Relaxed structures from a DFT study of the reaction Si-H + H2 → Si-H + H2 of one molecule with one Si-H bond in hydrogenated amorphous silicon carbonitride (SiCN:H) with 39% H (modelled as Si36N22C28H54)

They can include metastable forms, forms that only their symmetry keeps from distorting, and reference structures, such as a clean host or a free molecule. Many lattices were held, and may come from another functional. Learned potentials proposed many of the starting structures, and made any amorphous part.

A cell of the film after the gas was taken out (28 C, 54 H, 22 N and 36 Si atoms), relaxed in r2SCAN+rVV10:
140
Lattice="11.5693 0.2679 -0.4327 0.2692 11.4984 0.0281 -0.4302 0.0328 11.6362" pbc="T T T"
H 5.513 7.924 -0.158
C 7.86 11.137 0.121
Si 8.804 1.053 0.322
H 8.258 3.467 0.29
C 5.362 6.962 0.345
N 4.947 3.053 0.402
H 0.385 3.526 0.576
H 0.472 5.427 0.604
H 11.404 8.524 0.73
H 3.549 9.805 0.713
C 0.172 2.481 0.787
C 8.001 2.662 0.998
Si 3.4 3.742 0.957
Si 3.66 6.853 1.09
H 6.128 6.865 1.122
C 0.718 8.906 1.136
H 4.77 10.885 1.086
C 5.038 0.32 1.247
Si 1.752 1.573 1.199
H 11.006 2.772 1.157
Si 0.337 10.736 1.204
C 10.156 0.358 1.562
Si 6.262 3.145 1.567
Si 6.965 11.088 1.823
H 10.698 1.252 1.901
H 8.568 2.913 1.913
H 6.416 4.577 1.947
N 1.772 11.483 1.853
C 3.346 5.259 1.974
C 2.89 2.468 2.282
H 4.048 8.977 2.32
H 11.548 6.921 2.43
C 3.452 8.075 2.506
Si 4.297 1.307 2.616
H 4.263 5.11 2.572
Si 1.639 8.492 2.72
N 6.262 9.838 2.859
N 7.775 0.424 2.973
N 5.705 2.273 2.987
H 6.848 9.044 3.119
Si 9.67 11.319 3.236
H 9.618 9.831 3.305
Si 2.101 5.524 3.441
C 0.895 6.937 3.391
Si 2.102 11.374 3.533
H 5.615 6.795 3.679
N 1.444 9.819 3.832
C 3.635 0.129 3.921
Si 2.071 2.699 3.919
N 1.124 4.15 3.92
Si 6.859 1.484 4.007
N 1.023 1.303 4.149
Si 4.281 7.36 4.054
H 7.304 3.66 4.284
Si 5.327 10.421 4.257
H 0.62 7.068 4.447
N 7.71 2.807 4.669
H 10.749 5.758 4.695
N 3.321 5.954 4.663
N 10.255 0.267 4.775
H 1.162 9.534 4.757
Si 11.36 1.62 4.912
N 10.483 3.123 4.927
H 5.431 4.452 4.991
C 5.896 0.42 5.178
C 4.731 8.841 5.185
Si -0.035 4.253 5.258
H 9.536 8.67 5.28
Si 4.148 1.103 5.48
C 3.211 2.812 5.455
Si 4.047 4.573 5.516
H 8.555 5.628 5.552
Si 8.942 3.17 5.803
H 3.853 9.139 5.777
H 5.495 8.502 5.902
H 8.333 9.805 5.913
H 6.498 0.259 6.08
C 9.319 9.362 6.1
H 1.518 10.179 6.245
Si 10.645 10.669 6.243
H 0.784 8.555 6.331
C 8.646 4.918 6.382
N 0.922 4.245 6.704
N 0.722 1.482 6.813
H 1.477 5.093 6.836
C 0.782 9.56 6.779
Si 1.89 2.813 6.888
H 7.706 4.946 6.947
N 3.801 0.326 6.969
H 9.445 5.274 7.043
H 9.259 8.778 7.025
H 4.498 10.899 7.029
N 8.517 2.141 7.193
N 4.053 4.978 7.195
H 7.556 2.484 7.338
H 4.162 5.952 7.46
C 10.62 11.54 7.932
H 5.484 2.94 7.987
H 7.175 11.041 7.974
H 2.877 8.683 8.325
Si 0.32 0.877 8.368
Si 8.799 0.963 8.435
Si 4.304 3.766 8.402
Si 1.657 9.542 8.427
Si 3.284 0.817 8.518
C 2.802 2.653 8.501
H 0.72 6.105 8.736
H 11.228 5.045 8.808
N 7.744 11.372 8.75
C 2.041 11.302 8.912
H 10.849 6.732 9.249
H 9.265 8.654 9.201
H 5.565 1.152 9.342
N 0.175 2.205 9.546
C 0.087 5.737 9.549
Si 10.897 10.392 9.457
H 4.636 4.436 9.674
N 0.609 8.924 9.695
C 4.659 0.741 9.793
H 6.647 9.317 9.874
C 9.395 9.405 9.996
H 5.156 11.181 10.02
Si 1.772 2.732 10.071
H 8.504 2.697 10.101
Si 7.764 10.273 10.132
C 8.984 1.71 10.193
Si 10.785 1.872 10.459
H 3.568 9.498 10.659
Si 1.898 11.303 10.742
H 9.656 8.843 10.897
N 1.991 4.11 11.135
Si 1.04 5.569 11.127
C 0.035 11.327 11.107
H 5.087 6.197 11.245
H 6.335 0.223 11.255
C 2.3 1.416 11.276
Si 1.359 8.557 11.256
C 2.747 9.765 11.335
Si 4.137 1.436 11.454
N 1.996 6.968 11.462

A cell of the film with the gas or its products, at a minimum along the reaction's path (28 C, 56 H, 22 N and 36 Si atoms), relaxed in r2SCAN+rVV10:
142
Lattice="11.2074 -0.1609 0 -0.1613 11.5685 -0.4409 -0.002 -0.445 11.0987" pbc="T T T"
C 5.535 8.38 -0.293
C 0.992 8.001 -0.231
Si 3.728 2.175 -0.057
H 0.083 8.547 0.061
N 3.328 3.86 0.19
N 8.123 6.857 0.152
N 6.525 10.995 0.207
C 5.624 2.424 0.305
Si 4.647 6.887 0.369
Si 7.448 5.299 0.508
H 6.255 0.335 0.705
N 5.699 5.493 0.662
H 1.518 7.664 0.657
H 10.055 10.671 0.66
N 9.048 10.597 0.777
Si 2.859 11.059 0.81
H 8.552 7.338 0.938
Si 4.869 4.025 1.036
Si 5.79 9.679 0.968
H 5.9 1.851 1.201
N 3.201 1.222 1.289
H 0.636 11.304 1.386
N 4.285 10.258 1.632
H 3.014 8.11 1.717
H 0.416 2.217 1.83
C 3.675 7.263 1.895
C 1.418 10.772 1.937
N 7.053 9.134 2.001
H 1.121 9.719 2.022
H 3.063 6.385 2.128
H 9.186 4.641 2.189
C 8.092 4.692 2.156
Si 8.56 9.903 2.325
H 7.712 3.679 2.36
H 0.618 4.744 2.481
H 6.896 8.279 2.53
H 9.497 8.784 2.638
H 10.44 10.926 2.585
C 4.278 3.649 2.74
H 4.282 7.509 2.763
Si 3.499 1.951 2.899
H 3.555 4.432 3
H 7.75 5.337 2.975
H 5.766 1.264 3.284
Si 0.491 2.536 3.281
Si 4.476 10.752 3.302
N 0.524 4.257 3.366
H 5.064 3.677 3.495
H 1.26 7.245 3.733
C 4.812 0.989 3.753
H 9.43 2.114 3.841
H 5.794 7.472 3.822
N 8.485 10.87 3.879
Si 1.771 -0.143 4.132
N 10.315 1.694 4.128
C 2.014 1.768 4.059
H 3.858 6.135 4.112
N 2.989 10.547 4.217
Si 10.237 -0.034 4.304
N 5.825 10.11 4.264
H 7.192 1.941 4.642
C 1.329 6.839 4.754
N 0.246 11.171 4.799
H 5.163 4.736 4.887
Si 0.565 5.117 4.864
Si 5.745 8.486 4.913
H 9.44 5.791 5.021
Si 7.134 11.111 4.983
Si 3.154 6.817 5.195
H 8.194 8.242 5.262
H 9.563 4.061 5.383
H 0.758 7.525 5.394
C 6.88 1.395 5.543
C 10.039 5.035 5.543
Si 5.023 1.311 5.57
C 4.042 8.407 5.738
Si 2.245 2.565 5.807
N 1.578 4.178 5.913
C 7.333 7.989 5.899
Si 3.421 10.206 5.85
H 7.328 4.602 5.996
H 7.282 6.895 5.994
Si 4.9 4.417 6.307
C 4.054 2.682 6.397
H 9.542 1.945 6.515
H 10.001 5.252 6.614
N 4.701 -0.056 6.678
H 0.205 2.2 6.847
C 6.731 4.194 6.823
C 3.691 5.839 6.805
C 7.315 10.694 6.875
Si 0.76 -0.09 6.951
H 9.909 7.503 7.029
C 1.159 1.709 7.091
Si 7.252 2.388 7.074
C 2.081 10.458 7.119
Si 2.08 5.044 7.339
H 1.638 9.47 7.273
Si 4.205 7.538 7.363
C 9.003 1.915 7.47
H 10.484 7.508 7.505
Si 7.203 8.905 7.526
H 10.177 9.771 7.455
H 1.101 6.142 7.585
C 10.36 10.842 7.62
H 6.994 4.785 7.707
Si 5.875 -0.13 7.972
N 5.686 8.167 7.994
Si 8.857 0.169 8.184
Si 4.473 2.317 8.229
H 9.546 2.526 8.2
C 6.172 1.64 8.415
H 10.809 10.892 8.629
N 2.052 3.995 8.736
N 3.28 8.158 8.744
H 0.719 8.836 8.701
Si 2.977 11.063 8.729
Si 1.604 2.296 8.785
N 4.669 3.898 8.906
C 4.79 10.629 8.94
H 6.964 6.281 9.118
H 9.132 8.639 9.199
C 3.157 1.358 9.306
H 5.588 4.14 9.262
H 7.976 4.114 9.319
Si 4.82 8.819 9.331
C 8.056 8.862 9.291
H 3.297 6.654 9.614
Si 1.85 8.653 9.636
H 0.485 2.093 9.751
Si 3.316 4.362 9.865
C 8.386 0.494 10.021
Si 7.003 1.91 10.086
Si 7.226 7.361 10.105
N 2.394 10.212 10.245
H 5.172 -0.321 10.253
C 7.923 3.583 10.278
N 3.455 5.95 10.339
H 0.662 6.663 10.32
H 9.295 0.958 10.447
H 8.979 3.354 10.502
Si 8.012 10.427 10.488

A cell of the film with the gas or its products, at a minimum along the reaction's path (28 C, 56 H, 22 N and 36 Si atoms), relaxed in r2SCAN+rVV10:
142
Lattice="11.2074 -0.1609 0 -0.1613 11.5685 -0.4409 -0.002 -0.445 11.0987" pbc="T T T"
C 0.991 7.984 -0.272
C 5.528 8.379 -0.313
Si 3.719 2.164 -0.073
H 0.075 8.524 0.013
N 8.114 6.85 0.143
N 3.315 3.851 0.165
C 5.609 2.417 0.297
Si 4.63 6.887 0.346
N 6.569 11.002 0.284
Si 7.428 5.304 0.528
H 1.51 7.651 0.621
H 10.097 10.434 0.606
H 6.231 0.308 0.664
N 5.679 5.496 0.651
N 9.104 10.579 0.777
Si 2.816 11.047 0.796
H 8.57 7.329 0.914
Si 4.853 4.022 1.017
Si 5.781 9.665 0.964
H 5.886 1.844 1.192
N 3.208 1.202 1.277
H 0.521 11.283 1.427
H 0.677 2.314 1.638
N 4.262 10.245 1.617
H 2.99 8.104 1.7
C 3.658 7.262 1.872
C 1.347 10.759 1.927
N 7.052 9.078 1.973
H 1.085 9.697 2.021
H 3.057 6.378 2.111
C 8.058 4.736 2.192
H 9.152 4.672 2.233
Si 8.553 9.858 2.284
H 7.667 3.737 2.432
H 0.556 4.733 2.427
H 6.918 8.188 2.447
H 9.558 8.785 2.566
C 4.273 3.644 2.719
H 4.271 7.513 2.736
Si 3.535 1.933 2.883
H 9.576 1.625 3.04
H 3.531 4.408 2.982
H 7.724 5.409 2.993
Si 0.597 2.494 3.108
H 5.815 1.247 3.263
N 0.59 4.214 3.3
Si 4.487 10.752 3.282
H 5.063 3.69 3.471
N 10.394 1.451 3.625
C 4.859 0.985 3.734
H 1.278 7.225 3.69
H 5.813 7.465 3.805
N 8.534 10.834 3.763
C 2.045 1.751 4.025
Si 1.753 -0.149 4.104
H 3.893 6.129 4.086
N 5.852 10.111 4.236
N 2.995 10.559 4.191
Si 10.102 0.158 4.729
H 7.247 1.966 4.65
C 1.348 6.808 4.706
Si 0.596 5.076 4.797
N 0.251 11.162 4.763
H 5.182 4.724 4.865
H 9.474 5.77 4.937
Si 5.768 8.487 4.888
Si 7.189 11.102 4.936
H 9.567 4.026 5.21
Si 3.173 6.808 5.16
H 8.217 8.241 5.256
C 10.053 4.983 5.438
H 0.766 7.481 5.351
C 6.937 1.398 5.538
Si 5.069 1.305 5.552
C 4.058 8.404 5.704
Si 2.272 2.548 5.766
Si 3.441 10.206 5.819
N 1.6 4.158 5.87
C 7.35 7.997 5.889
H 9.579 0.634 6.001
H 7.342 4.6 5.994
H 7.295 6.904 5.993
Si 4.912 4.411 6.285
C 4.077 2.669 6.372
H 9.988 5.152 6.517
N 4.73 -0.065 6.655
H 0.225 2.178 6.811
H 9.66 2.265 6.832
C 6.734 4.197 6.817
C 3.701 5.836 6.776
Si 0.784 -0.111 6.933
C 7.358 10.712 6.859
C 1.183 1.69 7.049
Si 7.265 2.398 7.091
H 9.861 7.383 7.082
C 2.107 10.445 7.096
H 1.67 9.453 7.244
Si 2.088 5.032 7.298
Si 4.218 7.54 7.332
H 1.099 6.124 7.533
Si 7.222 8.92 7.517
H 10.175 9.799 7.486
H 10.419 7.427 7.577
C 10.393 10.865 7.64
C 8.992 2.038 7.66
H 6.991 4.79 7.702
Si 5.899 -0.134 7.954
N 5.696 8.18 7.969
Si 8.893 0.212 8.203
Si 4.477 2.307 8.211
C 6.174 1.635 8.412
H 9.318 2.623 8.523
H 10.854 10.91 8.643
Si 1.607 2.286 8.748
N 2.054 3.985 8.698
N 3.289 8.156 8.715
H 0.727 8.821 8.659
Si 2.99 11.054 8.711
N 4.667 3.89 8.887
C 4.81 10.628 8.932
H 6.965 6.289 9.099
H 5.584 4.132 9.249
H 9.136 8.641 9.2
C 3.157 1.348 9.286
Si 4.826 8.816 9.309
C 8.061 8.867 9.297
H 7.945 4.129 9.362
H 3.3 6.641 9.578
Si 1.853 8.642 9.601
H 0.477 2.084 9.699
Si 3.309 4.352 9.838
C 8.38 0.491 10.043
Si 6.993 1.905 10.092
Si 7.225 7.361 10.094
H 5.183 -0.315 10.243
N 2.388 10.2 10.221
C 7.9 3.583 10.314
N 3.446 5.944 10.311
H 0.67 6.645 10.277
H 9.279 0.966 10.481
H 8.96 3.364 10.531
Si 8.033 10.428 10.51

A cell of the film after the reaction, with the volatile product taken out (28 C, 54 H, 22 N and 36 Si atoms), relaxed in r2SCAN+rVV10:
140
Lattice="11.2074 -0.1609 0 -0.1613 11.5685 -0.4409 -0.002 -0.445 11.0987" pbc="T T T"
C 0.993 7.982 -0.273
C 5.528 8.376 -0.314
Si 3.718 2.161 -0.074
H 0.073 8.517 0.008
N 8.113 6.843 0.141
N 3.316 3.848 0.163
C 5.609 2.411 0.297
Si 4.631 6.884 0.345
N 6.575 10.994 0.277
Si 7.427 5.298 0.526
N 5.679 5.491 0.65
H 1.513 7.658 0.623
H 10.101 10.417 0.604
H 6.239 0.301 0.652
N 9.108 10.566 0.774
Si 2.814 11.046 0.792
H 8.573 7.322 0.91
Si 4.852 4.018 1.016
Si 5.782 9.662 0.961
H 5.883 1.836 1.191
N 3.203 1.201 1.276
H 0.521 11.284 1.425
H 0.665 2.329 1.646
N 4.263 10.246 1.613
H 2.994 8.103 1.701
C 3.663 7.261 1.873
C 1.346 10.76 1.925
N 7.051 9.074 1.972
H 1.081 9.698 2.02
H 3.062 6.377 2.115
C 8.056 4.729 2.191
H 9.149 4.662 2.232
Si 8.553 9.851 2.283
H 7.662 3.73 2.43
H 6.913 8.187 2.45
H 0.455 4.736 2.452
H 9.555 8.777 2.568
C 4.269 3.644 2.718
H 4.278 7.513 2.734
Si 3.53 1.933 2.881
H 3.527 4.408 2.976
H 7.722 5.402 2.991
H 9.567 1.629 3.053
Si 0.587 2.498 3.118
H 5.811 1.249 3.261
N 0.562 4.218 3.32
Si 4.486 10.751 3.278
H 5.057 3.69 3.471
N 10.387 1.449 3.632
C 4.855 0.985 3.732
H 1.305 7.221 3.672
H 5.819 7.463 3.806
N 8.533 10.828 3.76
C 2.04 1.754 4.025
Si 1.753 -0.149 4.102
H 3.912 6.128 4.087
N 5.851 10.11 4.232
N 2.994 10.558 4.188
H 7.246 1.965 4.649
Si 10.099 0.152 4.73
C 1.367 6.818 4.694
Si 0.597 5.096 4.807
N 0.252 11.16 4.761
H 5.185 4.719 4.867
H 9.483 5.787 4.863
Si 5.774 8.486 4.888
Si 7.188 11.099 4.933
Si 3.186 6.809 5.156
H 0.786 7.503 5.326
H 8.227 8.236 5.261
H 9.578 4.109 5.415
C 6.935 1.396 5.536
C 10.07 5.088 5.472
Si 5.067 1.304 5.551
C 4.065 8.404 5.703
Si 2.267 2.55 5.767
Si 3.442 10.204 5.816
N 1.592 4.16 5.875
C 7.357 7.994 5.889
H 9.575 0.617 6.005
H 7.341 4.6 5.998
H 7.3 6.9 5.989
Si 4.913 4.408 6.287
C 4.075 2.668 6.372
H 10.031 5.432 6.512
N 4.73 -0.066 6.652
H 0.221 2.174 6.813
H 9.66 2.253 6.828
C 6.734 4.193 6.819
C 3.703 5.834 6.775
Si 0.785 -0.115 6.931
C 7.356 10.707 6.857
C 1.18 1.689 7.049
Si 7.265 2.393 7.09
C 2.108 10.443 7.093
H 1.672 9.451 7.242
Si 2.087 5.035 7.3
Si 4.221 7.538 7.332
H 10.168 9.785 7.449
H 1.1 6.13 7.538
Si 7.225 8.913 7.514
C 10.39 10.848 7.629
C 8.992 2.03 7.658
H 6.989 4.783 7.707
Si 5.898 -0.138 7.952
N 5.698 8.175 7.97
Si 8.892 0.203 8.199
Si 4.476 2.304 8.21
C 6.173 1.631 8.411
H 9.321 2.614 8.52
H 10.846 10.865 8.635
Si 1.605 2.285 8.748
N 2.053 3.985 8.698
N 3.29 8.154 8.714
H 0.724 8.81 8.652
Si 2.989 11.051 8.71
N 4.667 3.888 8.885
C 4.809 10.625 8.931
H 6.955 6.277 9.103
H 5.584 4.128 9.247
H 9.144 8.62 9.195
C 3.155 1.346 9.284
Si 4.826 8.813 9.308
C 8.069 8.853 9.29
H 7.952 4.119 9.362
H 3.3 6.64 9.579
Si 1.85 8.639 9.596
H 0.476 2.086 9.701
Si 3.309 4.35 9.837
C 8.383 0.481 10.04
Si 6.993 1.897 10.091
Si 7.222 7.353 10.092
H 5.181 -0.318 10.242
N 2.384 10.198 10.218
C 7.902 3.575 10.314
N 3.447 5.941 10.31
H 0.679 6.637 10.281
H 9.281 0.958 10.476
H 8.96 3.354 10.537
Si 8.04 10.416 10.505

A cell of the film after the reaction, with the volatile product taken out (28 C, 54 H, 22 N and 36 Si atoms), relaxed in r2SCAN+rVV10:
140
Lattice="11.2074 -0.1609 0 -0.1613 11.5685 -0.4409 -0.002 -0.445 11.0987" pbc="T T T"
C 0.989 7.968 -0.253
C 5.524 8.361 -0.295
Si 3.714 2.146 -0.055
H 0.071 8.505 0.028
N 3.312 3.833 0.182
N 8.108 6.829 0.161
C 5.604 2.396 0.317
N 6.57 10.978 0.292
Si 4.627 6.87 0.364
Si 7.422 5.283 0.546
H 1.509 7.642 0.642
H 10.098 10.411 0.628
H 6.242 0.289 0.679
N 5.674 5.476 0.669
N 9.104 10.551 0.794
Si 2.81 11.031 0.811
H 8.566 7.308 0.931
Si 4.848 4.003 1.035
Si 5.778 9.648 0.98
H 5.877 1.821 1.212
N 3.197 1.186 1.295
H 0.516 11.267 1.445
N 4.259 10.232 1.632
H 0.66 2.319 1.667
H 2.99 8.09 1.719
C 3.658 7.247 1.891
C 1.342 10.744 1.945
N 7.047 9.059 1.991
H 1.08 9.682 2.042
H 3.056 6.364 2.132
C 8.048 4.715 2.213
H 9.141 4.646 2.257
Si 8.549 9.836 2.303
H 7.651 3.718 2.453
H 0.465 4.722 2.473
H 6.908 8.174 2.471
H 9.551 8.762 2.588
C 4.261 3.63 2.737
H 4.272 7.499 2.754
Si 3.525 1.919 2.9
H 3.515 4.393 2.989
H 7.713 5.391 3.01
H 9.564 1.608 3.067
Si 0.581 2.485 3.139
H 5.806 1.237 3.28
N 0.555 4.204 3.342
Si 4.483 10.738 3.297
H 5.044 3.681 3.494
N 10.383 1.432 3.65
H 1.308 7.204 3.687
C 4.85 0.972 3.751
H 5.815 7.45 3.823
N 8.53 10.813 3.781
C 2.035 1.74 4.045
Si 1.748 -0.163 4.122
H 3.911 6.113 4.105
N 2.991 10.545 4.207
N 5.848 10.096 4.251
Si 10.096 0.137 4.749
H 7.243 1.95 4.669
C 1.366 6.803 4.71
Si 0.592 5.084 4.829
N 0.248 11.145 4.781
H 5.184 4.703 4.886
H 9.48 5.768 4.86
Si 5.771 8.472 4.906
Si 7.184 11.084 4.953
Si 3.184 6.794 5.175
H 0.786 7.492 5.34
H 8.223 8.22 5.278
H 9.571 4.114 5.476
C 10.067 5.092 5.494
Si 5.063 1.29 5.57
C 6.931 1.381 5.556
C 4.062 8.39 5.722
Si 2.263 2.537 5.787
Si 3.438 10.19 5.835
N 1.587 4.148 5.895
C 7.354 7.979 5.906
H 9.573 0.606 6.023
H 7.339 4.584 6.017
H 7.296 6.886 6.007
Si 4.911 4.394 6.306
C 4.071 2.654 6.391
H 10.03 5.477 6.519
N 4.726 -0.08 6.672
H 0.217 2.16 6.832
H 9.657 2.239 6.849
C 6.733 4.178 6.839
C 3.702 5.819 6.793
C 7.352 10.692 6.877
Si 0.782 -0.129 6.95
C 1.176 1.675 7.068
Si 7.261 2.377 7.109
C 2.104 10.428 7.112
Si 2.086 5.022 7.32
H 1.668 9.436 7.261
Si 4.218 7.523 7.35
Si 7.222 8.898 7.533
H 10.165 9.771 7.468
H 1.104 6.12 7.56
C 10.386 10.834 7.648
C 8.988 2.015 7.678
H 6.989 4.768 7.726
Si 5.894 -0.152 7.971
N 5.695 8.161 7.989
Si 8.888 0.188 8.218
Si 4.473 2.29 8.23
C 6.17 1.616 8.431
H 9.316 2.6 8.54
N 2.052 3.97 8.716
N 3.287 8.138 8.732
H 0.72 8.789 8.669
H 10.842 10.852 8.655
Si 2.985 11.037 8.729
Si 1.602 2.271 8.767
N 4.665 3.873 8.905
C 4.804 10.61 8.95
H 6.953 6.262 9.121
H 9.14 8.602 9.214
C 3.152 1.331 9.303
H 5.582 4.113 9.268
Si 4.823 8.799 9.327
C 8.066 8.837 9.309
H 7.947 4.105 9.383
H 3.297 6.625 9.597
Si 1.846 8.623 9.614
H 0.473 2.071 9.72
Si 3.307 4.335 9.857
C 8.38 0.466 10.06
Si 6.989 1.882 10.112
Si 7.218 7.338 10.111
N 2.379 10.182 10.236
H 5.178 -0.334 10.261
C 7.897 3.56 10.335
N 3.443 5.927 10.329
H 0.672 6.624 10.301
H 9.278 0.943 10.495
Si 8.037 10.401 10.524
H 8.956 3.34 10.557

A cell of the film with the gas or its products, at a minimum along the reaction's path (28 C, 56 H, 22 N and 36 Si atoms), relaxed in r2SCAN+rVV10:
142
Lattice="11.2505 -0.0813 -0.3651 -0.0861 11.3931 0.3412 -0.3669 0.3356 11.7494" pbc="T T T"
Si 6.96 0.355 -0.088
H 9.139 2.782 0.072
C 9.417 3.844 0.075
Si 10.907 7.998 0.109
H 3.482 0.761 0.207
H 5.924 1.349 0.305
H 0.1 5.844 0.28
Si 3.95 6.28 0.326
Si 2.466 8.639 0.338
Si 5.368 8.956 0.358
H 9.199 9.557 0.422
N 9.411 8.599 0.677
N 0.934 9.23 0.85
Si 8.094 7.47 0.917
N 2.56 7.061 1.018
H 9.498 4.17 1.112
N -0.074 6.44 1.09
N 3.857 9.383 1.151
H 5.976 5.136 1.263
C 6.552 8.307 1.632
C 5.117 5.662 1.7
H 8.78 11.119 1.684
C 7.702 11.265 1.83
H 9.602 6.178 2.029
Si 1.293 6.656 2.126
H 7.701 0.734 2.163
H 4.537 4.913 2.258
N 8.67 6.528 2.27
Si 0.868 9.513 2.541
Si 5.684 7.058 2.837
H 9.267 9.309 2.782
Si 7.045 9.758 2.752
H -0.124 10.58 2.771
Si 3.886 9.278 2.925
H 10.95 4.544 2.994
N 0.487 7.922 3.1
N 2.082 5.643 3.249
H 1.957 1.08 3.251
H 4.12 2.942 3.361
N 2.346 9.892 3.374
H 5.225 11.321 3.371
H 9.633 1.005 3.538
H 9.334 4.154 3.568
H 1.725 4.773 3.64
N 4.16 7.633 3.577
C 8.58 9.181 3.638
C 5.378 10.247 3.554
C 10.397 4.149 3.848
Si 8.534 7.315 3.842
H 10.689 3.106 3.985
N 6.852 6.944 4.143
C 1.814 0.871 4.316
H 5.255 2.005 4.363
C 4.395 2.688 4.394
Si 3.014 6.575 4.416
C 9.304 0.6 4.5
H 8.247 0.863 4.637
H 0.813 1.235 4.573
H 6.026 4.859 4.569
H 5.409 10.115 4.646
Si 0.271 7.95 4.813
Si 9.478 10.139 4.933
Si 1.751 10.464 4.916
H 6.469 6.903 5.082
C 9.974 6.937 5.103
H 9.866 1.111 5.293
Si 2.946 1.945 5.277
Si 4.933 4.231 5.323
C 0.04 9.783 5.311
Si 10.477 5.157 5.417
N 1.862 7.456 5.381
N 1.87 3.256 5.521
N 3.608 5.379 5.547
H 0.948 2.912 5.781
H 8.241 4.486 6.12
Si 2.276 4.607 6.471
C 9.24 4.436 6.577
H 7.863 9.237 6.551
C 8.944 9.452 6.599
C 2.388 9.971 6.598
N 0.713 5.247 6.702
H 4.983 10.687 6.712
N 3.502 1.335 6.843
H 6.369 2.921 6.758
H 9.469 3.375 6.766
Si 9.848 7.804 6.831
C 5.545 3.621 6.991
Si 2.075 8.07 6.976
H 6.74 6.004 7.058
Si 0.583 9.97 7.13
Si 3.682 10.981 7.39
H 0.637 5.942 7.45
H 8.876 0.544 7.551
H 4.218 7.446 7.628
Si 4.176 2.661 7.833
C 0.384 8.205 7.792
H 6.348 8.353 7.943
C 2.984 4.123 8.124
Si 6.312 4.97 8.057
N 8.979 6.998 8.141
Si 9.265 10.533 8.083
Si 9.207 5.254 8.245
C 3.275 7.409 8.194
H 6.359 11.148 8.435
H 2.101 3.777 8.687
C -0.113 10.656 8.725
N 6.001 8.56 8.881
H 5.994 1.74 9.015
H 10.495 4.972 8.954
N 3.766 10.434 9.036
H 7.949 3.4 9.096
C 7.776 4.487 9.115
Si 3.555 5.673 9.057
H 0.22 11.608 9.148
N 5.291 5.797 9.186
C 4.938 1.834 9.296
H 10.137 1.758 9.429
Si 3.46 8.733 9.545
Si 0.406 8.943 9.509
C 8.384 9.765 9.534
Si 6.571 10.114 9.478
Si 8.815 7.909 9.659
Si 5.885 7.23 10.007
H 10.39 2.018 10.08
H 4.909 2.534 10.142
N 10.485 8.116 10.17
Si 4.191 11.596 10.268
H 2.424 1.676 10.431
N 1.927 8.922 10.357
H 8.902 10.249 10.369
H 7.56 1.382 10.76
C 2.942 5.384 10.813
C 2.814 0.788 10.95
Si 7.686 5.057 10.891
H 1.844 5.375 10.859
C 7.59 6.972 10.882
H 3.271 4.353 11.014
C 4.473 7.925 10.982
C 5.674 10.698 11.061
H 10.032 4.258 11.348
H 1.901 11.478 11.386
H 6.435 4.553 11.518
